Relaxed structures: P63mc BeO(10-10) on Fm-3m SrO(100)

6 cells of BeO(10-10) on 5 of SrO(100), with [1-210] along [001]; the film is strained by −1.7% and −4.2% in the plane and +1.4% along its normal. The learned potential PET-MAD placed the film on the substrate, for up to three pairs of terminations. DFT then relaxed up to 6 Å on each side of the interface, with the rest of the substrate held and the rest of the film rigid, and the same atoms of each slab alone.

The interface (84 Be, 119 O and 35 Sr atoms), relaxed in r2SCAN+rVV10:
238
Lattice="3.6408 3.6408 0 -10.9224 7.2816 0 0 0 46.08" pbc="T T F"
Sr 0 0 6.6
Sr -3.641 3.641 6.6
Sr 0 3.641 6.6
Sr -7.282 7.282 6.6
Sr -3.641 7.282 6.6
O -1.821 1.816 6.67
O -5.462 5.457 6.67
O -1.822 5.457 6.67
O -9.103 9.098 6.67
O -5.462 9.098 6.67
Sr -1.82 1.822 9.15
Sr 1.821 1.822 9.15
Sr -5.461 5.463 9.15
Sr -1.82 5.463 9.15
Sr -5.461 9.104 9.15
O -0.001 0.001 9.151
O -3.642 3.642 9.151
O -0.001 3.642 9.151
O -7.283 7.283 9.151
O -3.642 7.283 9.151
Sr 0 0 11.731
O -1.82 1.82 11.731
O 1.82 1.82 11.731
Sr -3.641 3.641 11.731
Sr 0 3.641 11.731
O -5.461 5.461 11.731
O -1.82 5.461 11.731
Sr -7.282 7.282 11.731
Sr -3.641 7.282 11.731
O -5.461 9.102 11.731
O 0 0 14.305
Sr -1.82 1.82 14.305
Sr 1.82 1.82 14.305
O -3.641 3.641 14.305
O 0 3.641 14.305
Sr -5.461 5.461 14.305
Sr -1.82 5.461 14.305
O -7.282 7.282 14.305
O -3.641 7.282 14.305
Sr -5.461 9.102 14.305
Sr 0 0 16.88
O -1.82 1.82 16.88
O 1.82 1.82 16.88
Sr -3.641 3.641 16.88
Sr 0 3.641 16.88
O -5.461 5.461 16.88
O -1.82 5.461 16.88
Sr -7.282 7.282 16.88
Sr -3.641 7.282 16.88
O -5.461 9.102 16.88
O -3.709 3.71 19.423
Sr -5.472 5.472 19.397
Sr -1.809 5.45 19.443
O -7.271 7.271 19.397
Sr -9.084 9.084 19.42
Sr -5.454 9.096 19.434
O -0.02 0.02 19.523
Sr -1.833 1.833 19.479
O 0.077 3.564 19.479
O -3.629 7.27 19.547
O -5.485 9.128 21.742
O -1.788 5.431 21.794
O -1.894 1.896 21.881
Sr -3.655 3.656 22.038
Sr -0.019 3.661 22.119
Sr -7.26 7.261 22.083
Sr -7.269 10.911 22.096
Sr -3.629 7.271 22.167
O -8.936 8.937 22.611
O -5.534 5.535 22.721
Be -9.028 9.028 24.242
Be -5.863 5.863 24.313
O 0.795 2.845 24.534
O -6.987 6.987 24.51
O -0.912 0.911 24.582
O -3.92 3.919 24.575
O -2.152 5.792 24.611
O -5.158 8.799 24.597
Be -2.894 2.894 24.906
Be -1.128 4.769 24.921
Be -4.156 7.796 24.998
Be -7.17 10.811 24.968
Be -8.269 6.488 25.24
Be -6.489 8.269 25.241
Be -0.375 2.211 25.305
Be 1.429 4.016 25.305
O -6.372 4.586 25.33
Be -3.447 5.258 25.295
O -4.587 6.372 25.33
Be -1.617 7.087 25.295
O -9.416 7.652 25.285
O -7.652 9.416 25.285
O -1.538 3.365 25.409
O 0.276 5.179 25.409
O -0.017 1.842 26.908
O 1.798 3.658 26.908
O -3.06 4.874 26.926
Be -6.756 4.984 26.925
O -7.912 6.102 26.898
O -1.234 6.7 26.926
Be -4.984 6.756 26.925
O -6.102 7.912 26.898
Be -9.77 7.998 26.907
Be -7.998 9.77 26.907
Be -1.925 3.743 27.007
Be -0.103 5.566 27.007
Be -1.284 1.283 27.712
Be 0.53 3.11 27.712
Be -4.343 4.342 27.721
O -5.484 5.484 27.741
Be -2.53 6.17 27.712
O -3.673 7.314 27.712
Be -7.368 7.367 27.702
O -8.517 8.517 27.735
Be -5.55 9.19 27.69
O -6.703 10.344 27.701
O -2.444 2.444 27.752
O -0.626 4.267 27.753
O -0.935 0.933 29.268
Be -2.823 2.824 29.287
O 0.885 2.753 29.268
O -3.969 3.967 29.268
Be -1.002 4.645 29.287
O -2.148 5.787 29.268
Be -5.857 5.858 29.287
O -7.003 7.001 29.268
Be -4.037 7.679 29.287
O -5.182 8.821 29.268
Be -8.891 8.892 29.287
Be -7.071 10.713 29.287
Be -0.396 2.217 30.08
O -1.54 3.361 30.099
Be 1.424 4.037 30.08
O -6.395 4.574 30.099
O 0.28 5.181 30.099
Be -3.43 5.251 30.08
O -4.574 6.395 30.099
Be -8.285 6.464 30.08
Be -1.61 7.071 30.08
O -9.429 7.608 30.099
Be -6.464 8.285 30.08
O -7.609 9.429 30.099
O -0.025 1.843 31.629
Be -1.913 3.735 31.648
O 1.796 3.663 31.629
Be -6.767 4.948 31.648
O -3.059 4.877 31.629
Be -0.092 5.555 31.648
O -7.913 6.091 31.629
O -1.238 6.697 31.629
Be -4.947 6.769 31.648
O -6.093 7.911 31.629
Be -9.801 7.982 31.648
Be -7.981 9.803 31.648
Be -1.306 1.306 32.441
Be 0.514 3.127 32.441
Be -4.34 4.34 32.441
Be -2.52 6.161 32.441
Be -7.374 7.375 32.441
Be -5.554 9.195 32.441
O -2.451 2.451 32.46
O -0.63 4.271 32.46
O -5.485 5.485 32.46
O -3.664 7.305 32.46
O -8.519 8.519 32.46
O -6.698 10.339 32.46
O -0.935 0.933 33.99
Be -2.823 2.824 34.009
O 0.885 2.753 33.99
O -3.969 3.967 33.99
Be -1.002 4.645 34.009
O -2.148 5.787 33.99
Be -5.857 5.858 34.009
O -7.003 7.001 33.99
Be -4.037 7.679 34.009
O -5.182 8.821 33.99
Be -8.891 8.892 34.009
Be -7.071 10.713 34.009
Be -0.396 2.217 34.802
O -1.54 3.361 34.821
Be 1.424 4.037 34.802
O -6.395 4.574 34.821
O 0.28 5.181 34.821
Be -3.43 5.251 34.802
O -4.574 6.395 34.821
Be -8.285 6.464 34.802
Be -1.61 7.071 34.802
O -9.429 7.608 34.821
Be -6.464 8.285 34.802
O -7.609 9.429 34.821
O -0.023 1.842 36.349
O 1.798 3.663 36.349
O -3.057 4.876 36.349
O -7.911 6.09 36.349
O -1.236 6.697 36.349
O -6.091 7.91 36.349
Be -1.907 3.728 36.378
Be -6.761 4.942 36.378
Be -0.086 5.548 36.378
Be -4.941 6.762 36.378
Be -9.795 7.976 36.378
Be -7.974 9.796 36.378
Be -1.316 1.316 37.115
Be 0.504 3.136 37.115
Be -4.35 4.35 37.115
Be -2.53 6.17 37.115
Be -7.384 7.384 37.115
Be -5.564 9.204 37.115
O -2.448 2.449 37.173
O -0.628 4.27 37.173
O -5.482 5.483 37.173
O -3.662 7.304 37.173
O -8.516 8.517 37.173
O -6.696 10.338 37.173
O -0.931 0.93 38.722
O 0.889 2.751 38.722
O -3.965 3.964 38.722
O -2.144 5.785 38.722
O -6.999 6.998 38.722
O -5.179 8.819 38.722
Be -2.817 2.817 38.821
Be -0.997 4.638 38.821
Be -5.851 5.851 38.821
Be -4.031 7.672 38.821
Be -8.886 8.885 38.821
Be -7.065 10.706 38.821
Be -0.497 2.317 39.258
Be 1.324 4.138 39.258
Be -3.531 5.351 39.258
Be -8.385 6.565 39.258
Be -1.71 7.172 39.258
Be -6.565 8.385 39.258
O -1.532 3.351 39.518
O -6.386 4.565 39.518
O 0.288 5.172 39.518
O -4.566 6.385 39.518
O -9.42 7.599 39.518
O -7.6 9.419 39.518

The strained slab of P63mc BeO(10-10) alone (84 Be and 84 O atoms), relaxed in r2SCAN+rVV10:
168
Lattice="3.6408 3.6408 0 -10.9224 7.2816 0 0 0 28" pbc="T T F"
O -0.924 0.923 6.513
O 0.896 2.744 6.513
O -3.958 3.957 6.513
O -2.138 5.778 6.513
O -6.992 6.992 6.513
O -5.172 8.812 6.513
Be -2.924 2.924 6.762
Be -1.104 4.744 6.762
Be -5.958 5.958 6.762
Be -4.138 7.778 6.762
Be -8.992 8.992 6.762
Be -7.172 10.812 6.762
Be -0.392 2.211 7.202
Be 1.429 4.032 7.202
Be -3.426 5.245 7.202
Be -8.28 6.459 7.202
Be -1.605 7.066 7.202
Be -6.46 8.279 7.202
O -1.541 3.361 7.304
O -6.395 4.574 7.304
O 0.279 5.181 7.304
O -4.575 6.395 7.304
O -9.429 7.608 7.304
O -7.609 9.429 7.304
O -0.022 1.842 8.864
Be -1.921 3.741 8.917
O 1.798 3.662 8.864
O -3.056 4.876 8.864
Be -6.775 4.954 8.917
Be -0.1 5.561 8.917
O -7.91 6.089 8.864
O -1.236 6.696 8.864
Be -4.955 6.775 8.917
O -6.09 7.91 8.864
Be -9.809 7.988 8.917
Be -7.988 9.809 8.917
Be -1.298 1.297 9.66
O -2.449 2.449 9.691
Be 0.523 3.117 9.66
Be -4.332 4.331 9.66
O -0.629 4.269 9.691
O -5.483 5.483 9.691
Be -2.511 6.151 9.66
O -3.663 7.303 9.691
Be -7.365 7.365 9.66
O -8.517 8.517 9.691
Be -5.545 9.185 9.66
O -6.696 10.337 9.691
O -0.933 0.931 11.223
Be -2.821 2.823 11.243
O 0.887 2.752 11.223
O -3.967 3.965 11.223
Be -1.001 4.643 11.243
O -2.147 5.786 11.223
Be -5.856 5.857 11.243
O -7.002 6.999 11.223
Be -4.035 7.677 11.243
O -5.181 8.82 11.223
Be -8.889 8.891 11.243
Be -7.069 10.711 11.243
Be -0.395 2.215 12.035
Be 1.426 4.036 12.035
Be -3.429 5.249 12.035
Be -8.283 6.463 12.035
Be -1.608 7.07 12.035
Be -6.463 8.283 12.035
O -1.539 3.359 12.055
O -6.394 4.573 12.055
O 0.281 5.18 12.055
O -4.573 6.393 12.055
O -9.428 7.607 12.055
O -7.607 9.427 12.055
O -0.023 1.842 13.584
Be -1.911 3.733 13.604
O 1.797 3.662 13.584
Be -6.766 4.947 13.604
O -3.057 4.876 13.584
Be -0.091 5.554 13.604
O -7.912 6.089 13.584
O -1.237 6.696 13.584
Be -4.945 6.767 13.604
O -6.091 7.91 13.584
Be -9.8 7.981 13.604
Be -7.979 9.801 13.604
Be -1.305 1.305 14.396
O -2.449 2.449 14.416
Be 0.515 3.125 14.396
Be -4.339 4.339 14.396
O -0.629 4.27 14.416
O -5.483 5.483 14.416
Be -2.519 6.159 14.396
O -3.663 7.304 14.416
Be -7.373 7.373 14.396
O -8.517 8.517 14.416
Be -5.553 9.194 14.396
O -6.697 10.338 14.416
O -0.933 0.931 15.945
O 0.887 2.752 15.945
O -3.967 3.965 15.945
O -2.147 5.786 15.945
O -7.002 6.999 15.945
O -5.181 8.82 15.945
Be -2.821 2.823 15.965
Be -1.001 4.643 15.965
Be -5.856 5.857 15.965
Be -4.035 7.677 15.965
Be -8.889 8.891 15.965
Be -7.069 10.711 15.965
Be -0.395 2.215 16.758
O -1.539 3.359 16.777
Be 1.426 4.036 16.758
O -6.394 4.573 16.777
Be -3.429 5.249 16.758
O 0.281 5.18 16.777
O -4.573 6.393 16.777
Be -8.283 6.463 16.758
Be -1.608 7.07 16.758
O -9.428 7.607 16.777
Be -6.463 8.283 16.758
O -7.607 9.427 16.777
O -0.021 1.841 18.305
Be -1.905 3.727 18.333
O 1.799 3.661 18.305
Be -6.76 4.94 18.333
O -3.055 4.875 18.305
Be -0.085 5.547 18.333
O -7.91 6.088 18.305
O -1.235 6.695 18.305
Be -4.939 6.761 18.333
O -6.089 7.909 18.305
Be -9.793 7.974 18.333
Be -7.973 9.795 18.333
Be -1.315 1.315 19.07
O -2.447 2.448 19.128
Be 0.506 3.135 19.07
Be -4.349 4.348 19.07
O -0.627 4.268 19.128
O -5.481 5.482 19.128
Be -2.528 6.169 19.07
O -3.661 7.302 19.128
Be -7.383 7.383 19.07
O -8.515 8.516 19.128
Be -5.562 9.203 19.07
O -6.695 10.336 19.128
O -0.929 0.929 20.677
O 0.891 2.749 20.677
O -3.963 3.963 20.677
O -2.143 5.783 20.677
O -6.997 6.997 20.677
O -5.177 8.817 20.677
Be -2.816 2.816 20.777
Be -0.996 4.636 20.777
Be -5.85 5.85 20.777
Be -4.03 7.67 20.777
Be -8.884 8.884 20.777
Be -7.064 10.704 20.777
Be -0.495 2.316 21.213
Be 1.325 4.136 21.213
Be -3.529 5.35 21.213
Be -8.384 6.564 21.213
Be -1.709 7.17 21.213
Be -6.563 8.384 21.213
O -1.531 3.35 21.473
O -6.385 4.564 21.473
O 0.29 5.17 21.473
O -4.564 6.384 21.473
O -9.419 7.598 21.473
O -7.598 9.418 21.473
